Relaxed structures: Pnma Sr3SiO(001) on Fd-3m Ge(110)

1 cell of Sr3SiO(001) on 3 of Ge(110), with [100] along [1-1-2]; the film is strained by −2.5% and −2.5% in the plane and +1.7% along its normal. The learned potential PET-MAD placed the film on the substrate, for up to three pairs of terminations. DFT then relaxed up to 6 Å on each side of the interface, with the rest of the substrate held and the rest of the film rigid, and the same atoms of each slab alone.

The interface (66 Ge, 6 H, 14 O, 14 Si and 42 Sr atoms), relaxed in r2SCAN+rVV10:
142
Lattice="4.0008 5.658 0 -8.0016 5.658 0 0 0 60.48" pbc="T T F"
H 0.011 1.942 6.63
H -6 5.136 6.626
H -1.999 5.136 6.626
H 2.002 5.136 6.626
H -3.99 7.6 6.63
H 0.011 7.6 6.63
Ge -3.997 2.852 7.872
Ge 0.004 2.852 7.872
Ge -1.997 4.229 7.872
Ge 2.004 4.229 7.872
Ge -3.997 8.509 7.872
Ge -1.997 9.887 7.872
Ge 0.004 1.418 9.843
Ge -5.998 5.659 9.844
Ge -1.997 5.659 9.844
Ge 2.004 5.659 9.844
Ge -3.997 7.076 9.843
Ge 0.004 7.076 9.843
Ge -3.999 2.829 11.846
Ge 0.002 2.829 11.846
Ge -5.999 4.246 11.845
Ge -1.998 4.246 11.845
Ge 2.003 4.246 11.845
Ge -3.999 8.487 11.846
Ge 0 1.415 13.846
Ge -6.001 5.658 13.846
Ge -2 5.658 13.846
Ge 2 5.658 13.846
Ge -4.001 7.072 13.846
Ge 0 7.072 13.846
Ge -4.001 2.829 15.847
Ge 0 2.829 15.847
Ge -6.001 4.244 15.847
Ge -2 4.244 15.847
Ge 2 4.244 15.847
Ge -4.001 8.487 15.847
Ge 0 1.415 17.847
Ge -6.001 5.658 17.847
Ge -2 5.658 17.847
Ge 2 5.658 17.847
Ge -4.001 7.072 17.847
Ge 0 7.072 17.847
Ge -4.001 2.829 19.848
Ge 0 2.829 19.848
Ge -6.001 4.244 19.848
Ge -2 4.244 19.848
Ge 2 4.244 19.848
Ge -4.001 8.487 19.848
Ge 0 1.415 21.848
Ge -6.001 5.658 21.848
Ge -2 5.658 21.848
Ge 2 5.658 21.848
Ge -4.001 7.072 21.848
Ge 0 7.072 21.848
Ge 0.047 2.833 23.802
Ge -2.005 4.17 23.766
Ge 2.046 4.242 23.834
Ge -0.062 8.523 23.826
Ge -3.964 8.43 23.888
Ge -6.045 4.319 23.976
Ge 2.009 5.747 25.745
Ge -1.824 5.455 25.799
Ge -0.014 7.109 25.8
Ge -0.043 1.58 25.896
Ge -3.933 7.014 25.944
Ge -6.02 5.656 26.179
Ge -0.603 3.646 27.359
Ge 1.97 4.6 27.858
Ge -4.241 8.412 27.955
Ge -0.532 7.745 28.129
Ge -2.132 9.739 28.412
Sr -3.169 5.447 28.902
Ge -2.245 2.369 29.022
Sr 0.991 1.729 29.314
Sr 0.128 5.096 30.305
Si -5.86 4.929 30.827
O -2.044 6.278 30.926
O 1.88 3.448 31.02
Sr -3.921 7.971 31.046
Si -1.736 2.299 31.256
Sr -0.74 7.767 32.324
Sr 2.909 5.163 32.406
Sr -2.721 4.982 32.777
Sr 0.949 2.452 32.927
Sr -5.991 4.942 33.994
Si -4.048 7.701 34.346
O -0.005 0.646 34.441
O -4.042 3.512 34.415
Si 0.033 5.039 34.472
Sr -2.038 2.07 34.838
Sr 3.126 4.617 36.039
Sr -1.344 7.786 36.043
Sr 1.124 1.787 36.39
Sr -3.349 4.956 36.389
Sr -0.039 4.897 37.59
Si -1.972 2.184 38.01
O 1.98 3.514 38.026
Si -6.073 4.842 38.037
O -2.019 6.34 38.027
Sr -4.003 7.783 38.46
Sr 2.839 5.238 39.661
Sr -0.692 7.723 39.666
Sr 0.841 2.409 40.012
Sr -2.692 4.896 40.009
Sr -6.003 4.953 41.212
O -0.019 0.683 41.647
O -4.021 3.514 41.648
Si -4.07 7.671 41.634
Si 0.032 5.011 41.659
Sr -2.038 2.07 42.082
Sr 3.126 4.617 43.283
Sr -1.344 7.786 43.288
Sr 1.124 1.787 43.634
Sr -3.349 4.956 43.633
Sr -0.039 4.897 44.834
Si -1.972 2.184 45.255
O 1.98 3.514 45.27
Si -6.073 4.842 45.281
O -2.019 6.34 45.271
Sr -4.003 7.783 45.704
Sr 2.839 5.238 46.905
Sr -0.692 7.723 46.911
Sr 0.841 2.409 47.257
Sr -2.692 4.896 47.253
Sr -6.003 4.953 48.456
O -0.034 0.686 48.845
Si -4.056 7.744 48.846
O -3.996 3.547 48.853
Si 0.018 4.978 48.983
Sr -2.051 2.08 49.242
Sr -1.301 7.788 50.461
Sr 1.209 1.968 50.601
Sr 3.084 4.791 50.711
Sr -3.184 4.996 50.941
Si -2.036 2.089 52.302
Si -6.074 4.891 52.291
Sr -0.002 4.923 52.518
O 1.775 3.154 52.628
O -1.879 6.648 52.567
Sr -4.033 7.803 53.034
Sr -0.563 8.326 53.817
Sr 0.45 1.451 53.861

The strained slab of Pnma Sr3SiO(001) alone (14 O, 14 Si and 42 Sr atoms), relaxed in r2SCAN+rVV10:
70
Lattice="4.0008 5.658 0 -8.0016 5.658 0 0 0 38.4" pbc="T T F"
Sr 0.665 1.576 6.992
Sr -3.388 4.441 6.991
Sr 0.121 5.105 7.931
O 1.806 3.331 8.308
O -2.114 6.102 8.306
Sr -3.959 7.822 8.384
Si -1.955 2.169 8.501
Si -5.984 4.958 8.501
Sr 2.928 5.074 9.932
Sr -0.845 7.741 9.932
Sr 0.894 2.364 10.36
Sr -2.72 4.919 10.359
Sr -5.981 4.959 11.591
Si -4.032 7.714 11.814
O -0.022 0.638 11.967
O -4.04 3.481 11.965
Si 0.049 5.002 11.954
Sr -2.042 2.048 12.361
Sr 3.122 4.596 13.562
Sr -1.347 7.764 13.566
Sr 1.12 1.766 13.913
Sr -3.352 4.935 13.912
Sr -0.043 4.875 15.113
Si -1.976 2.162 15.533
O 1.976 3.492 15.549
O -2.023 6.318 15.55
Si -6.077 4.821 15.56
Sr -4.007 7.761 15.983
Sr 2.835 5.216 17.184
Sr -0.696 7.701 17.189
Sr 0.837 2.387 17.535
Sr -2.696 4.875 17.532
Sr -6.006 4.931 18.735
O -0.023 0.662 19.17
O -4.025 3.492 19.171
Si 0.028 4.989 19.183
Si -4.073 7.649 19.157
Sr -2.042 2.048 19.605
Sr 3.122 4.596 20.806
Sr -1.347 7.764 20.811
Sr 1.12 1.766 21.157
Sr -3.352 4.935 21.156
Sr -0.043 4.875 22.357
Si -1.976 2.162 22.777
O 1.976 3.492 22.793
Si -6.077 4.821 22.804
O -2.023 6.318 22.794
Sr -4.007 7.761 23.227
Sr 2.835 5.216 24.428
Sr -0.696 7.701 24.434
Sr 0.837 2.387 24.779
Sr -2.696 4.875 24.776
Sr -6.006 4.931 25.979
O -0.038 0.664 26.368
O -4 3.525 26.376
Si -4.059 7.722 26.369
Si 0.015 4.956 26.506
Sr -2.055 2.058 26.765
Sr -1.305 7.766 27.984
Sr 1.206 1.946 28.124
Sr 3.081 4.769 28.234
Sr -3.188 4.974 28.464
Si -2.04 2.067 29.825
Si -6.078 4.869 29.814
Sr -0.005 4.901 30.041
O -1.882 6.626 30.09
O 1.771 3.132 30.151
Sr -4.036 7.781 30.557
Sr -0.567 8.304 31.34
Sr 0.446 1.429 31.384

The interface (66 Ge, 6 H, 14 O, 14 Si and 42 Sr atoms), relaxed in r2SCAN+rVV10:
142
Lattice="4.0008 5.658 0 -8.0016 5.658 0 0 0 60.48" pbc="T T F"
H 0.011 1.942 6.706
H -6 5.136 6.702
H -1.999 5.136 6.702
H 2.002 5.136 6.702
H -3.99 7.6 6.706
H 0.011 7.6 6.706
Ge -3.997 2.852 7.948
Ge 0.004 2.852 7.948
Ge -1.997 4.229 7.948
Ge 2.004 4.229 7.948
Ge -3.997 8.509 7.948
Ge -1.997 9.887 7.948
Ge 0.004 1.418 9.919
Ge -5.998 5.659 9.919
Ge -1.997 5.659 9.919
Ge 2.004 5.659 9.919
Ge -3.997 7.076 9.919
Ge 0.004 7.076 9.919
Ge -3.999 2.829 11.922
Ge 0.002 2.829 11.922
Ge -5.999 4.246 11.921
Ge -1.998 4.246 11.921
Ge 2.003 4.246 11.921
Ge -3.999 8.487 11.922
Ge 0 1.415 13.922
Ge -6.001 5.658 13.922
Ge -2 5.658 13.922
Ge 2 5.658 13.922
Ge -4.001 7.072 13.922
Ge 0 7.072 13.922
Ge -4.001 2.829 15.922
Ge 0 2.829 15.922
Ge -6.001 4.244 15.922
Ge -2 4.244 15.922
Ge 2 4.244 15.922
Ge -4.001 8.487 15.922
Ge 0 1.415 17.923
Ge -6.001 5.658 17.923
Ge -2 5.658 17.923
Ge 2 5.658 17.923
Ge -4.001 7.072 17.923
Ge 0 7.072 17.923
Ge -4.001 2.829 19.923
Ge 0 2.829 19.923
Ge -6.001 4.244 19.923
Ge -2 4.244 19.923
Ge 2 4.244 19.923
Ge -4.001 8.487 19.923
Ge 0 1.415 21.924
Ge -6.001 5.658 21.924
Ge -2 5.658 21.924
Ge 2 5.658 21.924
Ge -4.001 7.072 21.924
Ge 0 7.072 21.924
Ge 0.024 2.868 23.92
Ge -2.031 4.248 23.917
Ge 2.029 4.283 23.905
Ge -4.015 8.468 23.918
Ge -0.021 8.471 23.972
Ge -2.005 9.879 23.98
Ge 0.148 1.25 25.826
Ge -2.028 5.674 25.908
Ge 2.019 5.744 25.852
Ge -4.077 7.064 25.921
Ge -0.018 7.085 26.038
Ge -5.943 5.417 26.155
Ge 0.156 3.452 26.799
Ge -1.967 3.915 27.717
Ge -4.407 8.394 27.944
Ge 1.992 4.587 28.012
Ge 0.013 8.21 28.354
Ge -2.322 9.58 28.506
Sr -3.86 5.639 29.057
Sr 0.148 1.676 29.254
Sr -0.473 5.261 30.095
Si -2.716 2.415 30.605
Si -6.481 5.014 30.8
O 1.087 3.54 30.949
O -2.677 6.481 30.906
Sr -4.691 8.148 31.046
Sr 2.044 5.333 32.331
Sr -1.435 7.92 32.272
Sr -3.439 5.114 32.679
Sr 0.031 2.597 32.783
Sr -6.763 5.116 33.92
O -0.835 0.808 34.321
Si -4.881 7.856 34.299
O -4.809 3.672 34.373
Si -0.742 5.161 34.412
Sr -2.844 2.232 34.777
Sr 2.321 4.78 35.978
Sr -2.149 7.948 35.983
Sr 0.319 1.95 36.329
Sr -4.154 5.119 36.328
Sr -0.844 5.059 37.529
Si -2.778 2.346 37.95
O 1.174 3.676 37.965
Si -6.878 5.005 37.976
O -2.825 6.503 37.966
Sr -4.809 7.945 38.399
Sr 2.033 5.4 39.6
Sr -1.498 7.885 39.606
Sr -3.498 5.059 39.948
Sr 0.036 2.571 39.952
Sr -6.808 5.115 41.151
O -0.825 0.846 41.587
O -4.827 3.676 41.587
Si -0.773 5.173 41.599
Si -4.875 7.833 41.573
Sr -2.844 2.232 42.021
Sr 2.321 4.78 43.222
Sr -2.149 7.948 43.227
Sr 0.319 1.95 43.573
Sr -4.154 5.119 43.572
Sr -0.844 5.059 44.773
Si -2.778 2.346 45.194
O 1.174 3.676 45.209
Si -6.878 5.005 45.221
O -2.825 6.503 45.21
Sr -4.809 7.945 45.643
Sr 2.033 5.4 46.845
Sr -1.498 7.885 46.85
Sr 0.036 2.571 47.196
Sr -3.498 5.059 47.192
Sr -6.808 5.115 48.395
O -0.835 0.854 48.787
O -4.821 3.67 48.792
Si -4.906 7.814 48.761
Si -0.814 5.11 48.913
Sr -2.87 2.203 49.193
Sr 2.263 4.761 50.385
Sr -2.169 7.891 50.386
Sr 0.224 2.064 50.845
Sr -4.03 5.069 50.846
Si -6.903 4.988 52.211
Si -2.86 2.214 52.278
Sr -0.897 4.993 52.425
O 1.34 3.797 52.471
O -2.77 6.704 52.471
Sr -4.992 7.685 52.971
Sr 2.488 5.57 53.744
Sr -1.478 8.378 53.745

The strained slab of Pnma Sr3SiO(001) alone (14 O, 14 Si and 42 Sr atoms), relaxed in r2SCAN+rVV10:
70
Lattice="4.0008 5.658 0 -8.0016 5.658 0 0 0 38.4" pbc="T T F"
Sr -0.147 1.759 7.02
Sr -4.2 4.624 7.019
Sr -0.692 5.286 7.961
O 0.994 3.513 8.337
O -2.926 6.285 8.335
Sr -4.771 8.005 8.413
Si -2.768 2.352 8.529
Si -6.797 5.14 8.53
Sr 2.116 5.257 9.959
Sr -1.656 7.924 9.96
Sr 0.082 2.546 10.389
Sr -3.533 5.103 10.387
Sr -6.795 5.141 11.62
Si -4.845 7.897 11.842
O -0.835 0.821 11.995
O -4.853 3.663 11.993
Si -0.764 5.185 11.981
Sr -2.855 2.231 12.389
Sr 2.31 4.779 13.59
Sr -2.16 7.947 13.595
Sr 0.307 1.948 13.941
Sr -4.165 5.118 13.94
Sr -0.855 5.058 15.141
Si -2.789 2.345 15.562
O 1.163 3.675 15.577
Si -6.889 5.003 15.588
O -2.836 6.501 15.578
Sr -4.82 7.944 16.011
Sr 2.022 5.399 17.212
Sr -1.509 7.884 17.218
Sr 0.025 2.57 17.564
Sr -3.509 5.057 17.56
Sr -6.819 5.114 18.763
O -0.836 0.844 19.198
O -4.838 3.675 19.199
Si -0.784 5.172 19.211
Si -4.886 7.832 19.185
Sr -2.855 2.231 19.633
Sr 2.31 4.779 20.834
Sr -2.16 7.947 20.839
Sr 0.307 1.948 21.185
Sr -4.165 5.118 21.184
Sr -0.855 5.058 22.385
Si -2.789 2.345 22.806
O 1.163 3.675 22.821
Si -6.889 5.003 22.832
O -2.836 6.501 22.822
Sr -4.82 7.944 23.255
Sr 2.022 5.399 24.456
Sr -1.509 7.884 24.462
Sr 0.025 2.57 24.808
Sr -3.509 5.057 24.804
Sr -6.819 5.114 26.007
O -0.846 0.853 26.399
O -4.832 3.669 26.404
Si -4.917 7.813 26.373
Si -0.825 5.109 26.525
Sr -2.881 2.202 26.805
Sr 2.252 4.76 27.997
Sr -2.18 7.89 27.998
Sr 0.213 2.062 28.457
Sr -4.041 5.067 28.457
Si -6.914 4.987 29.823
Si -2.871 2.213 29.89
Sr -0.908 4.992 30.037
O 1.329 3.796 30.082
O -2.781 6.703 30.083
Sr -5.003 7.684 30.583
Sr 2.477 5.568 31.356
Sr -1.489 8.377 31.357
